Relaxed structures from a DFT study of CHCHCCCH adsorbed on Si-terminated IrSi(011) (axes b < a < c)

They can include metastable forms and reference structures, such as a clean host or a free molecule. Learned potentials proposed many of the starting structures, and made any amorphous part.

A slab (C5H3Ir48Si48), relaxed in rev-vdW-DF2 with the first 48 atoms held:
104
Lattice="13.176 0 0 -5.5698 11.9409 0 0 0 25" pbc="T T F"
Si 6.923 2.416 6
Si -0.296 2.818 6
Si 2.237 5.401 6
Si 8.194 5.803 6
Si -2.449 8.386 6
Si 3.507 8.788 6
Si 6.04 11.371 6
Si -1.179 11.774 6
Ir 0.398 0.6 6.788
Ir 4.62 2.107 6.788
Ir 8.888 3.585 6.788
Ir -0.066 5.092 6.788
Ir 4.201 6.571 6.788
Ir 8.423 8.078 6.788
Ir -0.485 9.556 6.788
Ir 3.737 11.063 6.788
Ir 6.696 0.194 7.05
Ir 10.963 1.672 7.05
Ir 2.009 3.179 7.05
Ir 6.277 4.657 7.05
Ir -2.677 6.164 7.05
Ir 1.59 7.643 7.05
Ir 5.812 9.15 7.05
Ir -3.096 10.628 7.05
Si 2.703 0.961 7.837
Si 8.66 1.364 7.837
Si 11.193 3.947 7.837
Si 3.973 4.349 7.837
Si 6.506 6.932 7.837
Si -0.713 7.334 7.837
Si 1.82 9.917 7.837
Si 7.777 10.319 7.837
Si 12.434 0.724 8.916
Si 5.215 1.126 8.916
Si 7.747 3.709 8.916
Si 0.528 4.111 8.916
Si 3.061 6.694 8.916
Si 9.018 7.096 8.916
Si -1.625 9.68 8.916
Si 4.331 10.082 8.916
Ir 10.131 0.415 9.704
Ir 1.222 1.894 9.704
Ir 5.444 3.401 9.704
Ir 9.712 4.879 9.704
Ir 0.758 6.386 9.704
Ir 5.025 7.864 9.704
Ir -3.929 9.371 9.704
Ir 0.339 10.849 9.704
Ir -1.373 2.973 9.904
Ir 2.827 4.482 9.889
Ir -1.852 7.472 9.892
Ir 2.425 8.945 9.914
Ir 6.634 10.456 9.909
Ir -2.264 11.921 9.909
Ir 7.546 1.539 9.963
Ir 7.101 5.944 9.974
Si 3.508 2.273 10.696
Si 9.529 2.666 10.737
Si -1.171 5.258 10.71
Si 4.799 5.627 10.728
Si 7.305 8.252 10.719
Si 0.13 8.609 10.736
Si 2.629 11.226 10.735
Si -4.559 11.599 10.736
Si 0.059 2.078 11.871
Si 6.019 2.474 11.867
Si 8.607 5.058 11.88
Si 1.453 5.457 11.871
Si 3.896 8.081 11.882
Si -3.248 8.428 11.875
Si -0.802 11.032 11.876
Si 5.23 11.426 11.888
Ir 2.132 3.214 12.494
Ir -2.524 6.211 12.505
Ir 6.809 0.228 12.551
Ir 10.914 1.84 12.555
Ir 1.596 7.782 12.576
Ir 5.946 9.204 12.576
Ir -3.116 10.756 12.578
Ir 4.142 1.265 12.706
Ir -0.491 4.275 12.739
Ir 7.978 7.26 12.734
Ir 8.261 2.808 12.813
Ir 6.311 4.729 12.801
Ir 3.687 5.809 12.778
Ir -1.013 8.803 12.795
Ir 3.299 10.273 12.79
Ir 7.462 11.8 12.787
Si 9.076 0.61 13.442
Si 1.835 1.029 13.415
Si -0.295 6.554 13.403
Si 5.639 6.993 13.406
Si 8.198 9.533 13.405
Si 0.957 9.975 13.409
Si 4.259 3.573 13.609
Si 10.479 3.99 13.622
C 6.95 3.909 14.595
C 8.346 3.846 14.655
C 9.523 4.243 15.169
C 4.755 3.158 15.336
C 6.091 3.307 15.573
H 9.653 4.885 16.043
H 4.101 2.687 16.075
H 6.563 2.944 16.495

A slab (C5H3Ir48Si48), relaxed in rev-vdW-DF2 with the first 48 atoms held:
104
Lattice="13.176 0 0 -5.5698 11.9409 0 0 0 25" pbc="T T F"
Si 6.923 2.416 6
Si -0.296 2.818 6
Si 2.237 5.401 6
Si 8.194 5.803 6
Si -2.449 8.386 6
Si 3.507 8.788 6
Si 6.04 11.371 6
Si -1.179 11.774 6
Ir 0.398 0.6 6.788
Ir 4.62 2.107 6.788
Ir 8.888 3.585 6.788
Ir -0.066 5.092 6.788
Ir 4.201 6.571 6.788
Ir 8.423 8.078 6.788
Ir -0.485 9.556 6.788
Ir 3.737 11.063 6.788
Ir 6.696 0.194 7.05
Ir 10.963 1.672 7.05
Ir 2.009 3.179 7.05
Ir 6.277 4.657 7.05
Ir -2.677 6.164 7.05
Ir 1.59 7.643 7.05
Ir 5.812 9.15 7.05
Ir -3.096 10.628 7.05
Si 2.703 0.961 7.837
Si 8.66 1.364 7.837
Si 11.193 3.947 7.837
Si 3.973 4.349 7.837
Si 6.506 6.932 7.837
Si -0.713 7.334 7.837
Si 1.82 9.917 7.837
Si 7.777 10.319 7.837
Si 12.434 0.724 8.916
Si 5.215 1.126 8.916
Si 7.747 3.709 8.916
Si 0.528 4.111 8.916
Si 3.061 6.694 8.916
Si 9.018 7.096 8.916
Si -1.625 9.68 8.916
Si 4.331 10.082 8.916
Ir 10.131 0.415 9.704
Ir 1.222 1.894 9.704
Ir 5.444 3.401 9.704
Ir 9.712 4.879 9.704
Ir 0.758 6.386 9.704
Ir 5.025 7.864 9.704
Ir -3.929 9.371 9.704
Ir 0.339 10.849 9.704
Ir 7.518 1.496 9.915
Ir -1.381 2.966 9.896
Ir 2.834 4.484 9.91
Ir 2.431 8.938 9.894
Ir 6.635 10.464 9.904
Ir -2.261 11.929 9.907
Ir 7.126 5.998 9.971
Ir -1.86 7.452 9.951
Si 3.505 2.268 10.731
Si 9.502 2.632 10.709
Si -1.142 5.236 10.718
Si 4.809 5.631 10.735
Si 7.305 8.283 10.723
Si 0.154 8.608 10.691
Si 2.62 11.217 10.728
Si -4.552 11.603 10.724
Si 8.558 5.004 11.839
Si -3.328 8.436 11.838
Si 0.086 2.099 11.873
Si 6.101 2.429 11.887
Si 1.402 5.454 11.912
Si 3.895 8.053 11.881
Si -0.811 11.055 11.874
Si 5.215 11.357 11.869
Ir 10.951 1.761 12.517
Ir 1.573 7.778 12.534
Ir -3.122 10.75 12.532
Ir 6.811 0.215 12.582
Ir 2.119 3.226 12.568
Ir 6.243 4.75 12.569
Ir 5.968 9.155 12.566
Ir -2.603 6.22 12.679
Ir -1.055 8.779 12.672
Ir 4.149 1.29 12.781
Ir 8.356 2.801 12.776
Ir -0.527 4.287 12.768
Ir 3.654 5.82 12.787
Ir 7.982 7.135 12.755
Ir 3.277 10.231 12.768
Ir 7.443 11.785 12.753
Si 9.077 0.558 13.401
Si 1.816 0.988 13.409
Si 4.373 3.567 13.407
Si 10.358 3.91 13.375
Si 5.639 6.967 13.444
Si 0.913 9.923 13.401
Si -0.265 6.577 13.591
Si 8.092 9.646 13.603
C 8.99 7.555 14.523
C -2.986 6.809 14.571
C 8.789 8.804 15.082
C -0.71 6.604 15.414
C -2.047 6.742 15.658
H -3.854 9.183 15.961
H 0.005 6.588 16.241
H -2.434 6.866 16.677

A slab (C5H3Ir48Si48), relaxed in rev-vdW-DF2 with the first 48 atoms held:
104
Lattice="13.176 0 0 -5.5698 11.9409 0 0 0 25" pbc="T T F"
Si 6.923 2.416 6
Si -0.296 2.818 6
Si 2.237 5.401 6
Si 8.194 5.803 6
Si -2.449 8.386 6
Si 3.507 8.788 6
Si 6.04 11.371 6
Si -1.179 11.774 6
Ir 0.398 0.6 6.788
Ir 4.62 2.107 6.788
Ir 8.888 3.585 6.788
Ir -0.066 5.092 6.788
Ir 4.201 6.571 6.788
Ir 8.423 8.078 6.788
Ir -0.485 9.556 6.788
Ir 3.737 11.063 6.788
Ir 6.696 0.194 7.05
Ir 10.963 1.672 7.05
Ir 2.009 3.179 7.05
Ir 6.277 4.657 7.05
Ir -2.677 6.164 7.05
Ir 1.59 7.643 7.05
Ir 5.812 9.15 7.05
Ir -3.096 10.628 7.05
Si 2.703 0.961 7.837
Si 8.66 1.364 7.837
Si 11.193 3.947 7.837
Si 3.973 4.349 7.837
Si 6.506 6.932 7.837
Si -0.713 7.334 7.837
Si 1.82 9.917 7.837
Si 7.777 10.319 7.837
Si 12.434 0.724 8.916
Si 5.215 1.126 8.916
Si 7.747 3.709 8.916
Si 0.528 4.111 8.916
Si 3.061 6.694 8.916
Si 9.018 7.096 8.916
Si -1.625 9.68 8.916
Si 4.331 10.082 8.916
Ir 10.131 0.415 9.704
Ir 1.222 1.894 9.704
Ir 5.444 3.401 9.704
Ir 9.712 4.879 9.704
Ir 0.758 6.386 9.704
Ir 5.025 7.864 9.704
Ir -3.929 9.371 9.704
Ir 0.339 10.849 9.704
Ir 7.519 1.5 9.911
Ir 11.792 2.964 9.899
Ir 2.837 4.485 9.908
Ir -1.86 7.459 9.94
Ir 2.428 8.938 9.889
Ir 6.637 10.474 9.895
Ir -2.264 11.922 9.911
Ir 7.14 6.013 10.014
Si 3.507 2.265 10.721
Si 9.499 2.633 10.72
Si -1.154 5.24 10.719
Si 4.816 5.619 10.739
Si 7.326 8.297 10.693
Si 0.144 8.615 10.681
Si 2.619 11.221 10.719
Si -4.546 11.592 10.747
Si 0.069 2.07 11.874
Si 6.096 2.435 11.889
Si 8.544 5.006 11.86
Si 1.384 5.431 11.896
Si 3.862 8.036 11.857
Si -3.323 8.439 11.85
Si -0.826 11.04 11.884
Si 5.208 11.367 11.867
Ir 10.938 1.759 12.539
Ir 2.111 3.207 12.545
Ir 1.561 7.767 12.5
Ir 5.933 9.141 12.471
Ir 6.807 0.214 12.562
Ir 6.226 4.748 12.607
Ir -2.584 6.203 12.602
Ir -3.134 10.738 12.602
Ir -0.533 4.258 12.745
Ir -1.055 8.768 12.671
Ir 4.143 1.28 12.765
Ir 8.344 2.806 12.789
Ir 3.622 5.799 12.772
Ir 7.925 7.163 12.789
Ir 3.267 10.223 12.755
Ir 7.432 11.764 12.776
Si 9.064 0.551 13.399
Si 1.811 0.991 13.414
Si 4.357 3.551 13.409
Si 10.351 3.925 13.376
Si 5.571 6.968 13.423
Si 0.914 9.915 13.383
Si -0.255 6.549 13.557
Si 8.125 9.597 13.556
C -2.905 6.639 14.639
C 9.071 7.193 14.648
C 8.108 8.171 14.805
C -0.585 6.561 15.387
H 7.251 8.036 15.478
C -1.905 6.638 15.685
H 0.176 6.607 16.169
H -2.268 6.735 16.716

A slab (C5H3Ir48Si48), relaxed in rev-vdW-DF2 with the first 48 atoms held:
104
Lattice="13.176 0 0 -5.5698 11.9409 0 0 0 25" pbc="T T F"
Si 6.923 2.416 6
Si -0.296 2.818 6
Si 2.237 5.401 6
Si 8.194 5.803 6
Si -2.449 8.386 6
Si 3.507 8.788 6
Si 6.04 11.371 6
Si -1.179 11.774 6
Ir 0.398 0.6 6.788
Ir 4.62 2.107 6.788
Ir 8.888 3.585 6.788
Ir -0.066 5.092 6.788
Ir 4.201 6.571 6.788
Ir 8.423 8.078 6.788
Ir -0.485 9.556 6.788
Ir 3.737 11.063 6.788
Ir 6.696 0.194 7.05
Ir 10.963 1.672 7.05
Ir 2.009 3.179 7.05
Ir 6.277 4.657 7.05
Ir -2.677 6.164 7.05
Ir 1.59 7.643 7.05
Ir 5.812 9.15 7.05
Ir -3.096 10.628 7.05
Si 2.703 0.961 7.837
Si 8.66 1.364 7.837
Si 11.193 3.947 7.837
Si 3.973 4.349 7.837
Si 6.506 6.932 7.837
Si -0.713 7.334 7.837
Si 1.82 9.917 7.837
Si 7.777 10.319 7.837
Si 12.434 0.724 8.916
Si 5.215 1.126 8.916
Si 7.747 3.709 8.916
Si 0.528 4.111 8.916
Si 3.061 6.694 8.916
Si 9.018 7.096 8.916
Si -1.625 9.68 8.916
Si 4.331 10.082 8.916
Ir 10.131 0.415 9.704
Ir 1.222 1.894 9.704
Ir 5.444 3.401 9.704
Ir 9.712 4.879 9.704
Ir 0.758 6.386 9.704
Ir 5.025 7.864 9.704
Ir -3.929 9.371 9.704
Ir 0.339 10.849 9.704
Ir 7.527 1.507 9.913
Ir -1.377 2.975 9.909
Ir 2.838 4.497 9.909
Ir 7.116 5.968 9.918
Ir -1.859 7.469 9.893
Ir 2.414 8.944 9.907
Ir 6.639 10.462 9.919
Ir -2.253 11.939 9.946
Si 3.51 2.291 10.73
Si 9.5 2.658 10.748
Si -1.173 5.267 10.724
Si 4.822 5.642 10.743
Si 2.628 11.222 10.733
Si -4.534 11.599 10.73
Si 7.306 8.255 10.752
Si 0.068 8.63 10.833
Si 0.106 2.135 11.866
Si 6.15 2.509 11.883
Si 8.612 5.141 11.883
Si 1.416 5.514 11.902
Si 3.922 8.127 11.877
Si -3.224 8.479 11.852
Si -0.773 11.066 11.876
Si 5.258 11.449 11.887
Ir -2.498 6.259 12.536
Ir 6.836 0.273 12.573
Ir 10.982 1.858 12.579
Ir 2.152 3.286 12.569
Ir 6.298 4.854 12.597
Ir 1.597 7.849 12.566
Ir 5.966 9.237 12.632
Ir -3.047 10.802 12.621
Ir 4.195 1.356 12.774
Ir 8.38 2.902 12.819
Ir -0.493 4.325 12.751
Ir 3.673 5.876 12.79
Ir 8.024 7.332 12.774
Ir 3.316 10.312 12.803
Ir 7.498 11.811 12.754
Ir -1.013 8.842 13.11
Si 9.098 0.655 13.395
Si 1.835 1.086 13.4
Si 4.411 3.634 13.387
Si 10.373 4.061 13.426
Si 5.666 7.03 13.421
Si 1.022 10.004 13.443
Si 8.202 9.588 13.585
Si -0.186 6.559 13.661
C -3.506 10.093 14.672
C -2.428 9.239 14.92
C -1.49 8.447 15.247
H -3.686 10.878 15.416
C -0.107 6.513 15.527
H 0.356 5.727 16.127
C -0.848 7.498 16.092
H -1.012 7.586 17.172

A slab (C5H3Ir48Si48), relaxed in rev-vdW-DF2 with the first 48 atoms held:
104
Lattice="13.176 0 0 -5.5698 11.9409 0 0 0 25" pbc="T T F"
Si 6.923 2.416 6
Si -0.296 2.818 6
Si 2.237 5.401 6
Si 8.194 5.803 6
Si -2.449 8.386 6
Si 3.507 8.788 6
Si 6.04 11.371 6
Si -1.179 11.774 6
Ir 0.398 0.6 6.788
Ir 4.62 2.107 6.788
Ir 8.888 3.585 6.788
Ir -0.066 5.092 6.788
Ir 4.201 6.571 6.788
Ir 8.423 8.078 6.788
Ir -0.485 9.556 6.788
Ir 3.737 11.063 6.788
Ir 6.696 0.194 7.05
Ir 10.963 1.672 7.05
Ir 2.009 3.179 7.05
Ir 6.277 4.657 7.05
Ir -2.677 6.164 7.05
Ir 1.59 7.643 7.05
Ir 5.812 9.15 7.05
Ir -3.096 10.628 7.05
Si 2.703 0.961 7.837
Si 8.66 1.364 7.837
Si 11.193 3.947 7.837
Si 3.973 4.349 7.837
Si 6.506 6.932 7.837
Si -0.713 7.334 7.837
Si 1.82 9.917 7.837
Si 7.777 10.319 7.837
Si 12.434 0.724 8.916
Si 5.215 1.126 8.916
Si 7.747 3.709 8.916
Si 0.528 4.111 8.916
Si 3.061 6.694 8.916
Si 9.018 7.096 8.916
Si -1.625 9.68 8.916
Si 4.331 10.082 8.916
Ir 10.131 0.415 9.704
Ir 1.222 1.894 9.704
Ir 5.444 3.401 9.704
Ir 9.712 4.879 9.704
Ir 0.758 6.386 9.704
Ir 5.025 7.864 9.704
Ir -3.929 9.371 9.704
Ir 0.339 10.849 9.704
Ir 7.521 1.503 9.916
Ir -1.379 2.967 9.907
Ir 2.841 4.486 9.912
Ir -1.856 7.467 9.889
Ir 2.416 8.935 9.912
Ir 6.635 10.461 9.905
Ir -2.258 11.928 9.912
Ir 7.116 5.996 9.971
Si 3.511 2.272 10.726
Si 9.494 2.645 10.722
Si -1.127 5.242 10.691
Si 7.33 8.263 10.731
Si 2.618 11.218 10.714
Si -4.54 11.598 10.713
Si 4.815 5.622 10.767
Si 0.111 8.608 10.768
Si 8.514 5.054 11.85
Si -3.321 8.472 11.843
Si 0.088 2.133 11.874
Si 6.102 2.477 11.886
Si 1.437 5.462 11.867
Si 3.886 8.053 11.873
Si -0.826 11.023 11.88
Si 5.203 11.379 11.858
Ir -2.638 6.169 12.435
Ir 10.945 1.795 12.532
Ir 5.978 9.16 12.514
Ir 6.794 0.215 12.55
Ir 2.128 3.245 12.573
Ir 1.568 7.782 12.59
Ir -3.135 10.768 12.572
Ir 6.263 4.811 12.657
Ir 7.423 11.808 12.704
Ir 4.157 1.303 12.767
Ir 8.344 2.829 12.793
Ir -0.514 4.34 12.781
Ir 3.663 5.84 12.822
Ir -1.075 8.784 12.847
Ir 3.274 10.243 12.761
Ir 8.039 7.234 12.973
Si 9.061 0.578 13.384
Si 1.81 1.009 13.403
Si 4.382 3.576 13.421
Si 10.358 3.959 13.357
Si 0.937 9.941 13.445
Si 5.645 7.009 13.479
Si -0.141 6.528 13.656
Si 8.061 9.711 13.654
C -2.643 7.008 14.308
C 9.227 7.427 14.606
C -1.375 7.319 14.819
C 8.316 9.472 15.472
H -1.223 7.897 15.738
C 8.932 8.289 15.727
H 8.157 10.228 16.245
H 9.337 8.021 16.712
